Relaxed structures from a DFT study of a free-standing 0.49 nm diameter [111] nanowire of Ta (Im-3m); 3 atoms per repeat

They can include metastable forms, forms that only their symmetry keeps from distorting, and reference structures, such as a clean host or a free molecule. Many lattices were held, and may come from another functional.

A wire (3 Ta atoms), relaxed in PBEsol:
3
Lattice="2.8655 0 0 0 14.1 0 0 -7.05 12.211" pbc="T F F"
Ta 0.169 3.546 4.796
Ta 1.817 4.707 6.67
Ta 0.994 2.322 6.85

A wire (3 Ta atoms, spin-polarized), relaxed in r2SCAN:
3
Lattice="2.8655 0 0 0 14.1 0 0 -7.05 12.211" pbc="T F F"
Ta 0.181 3.548 4.791
Ta 1.806 4.713 6.669
Ta 0.994 2.314 6.856
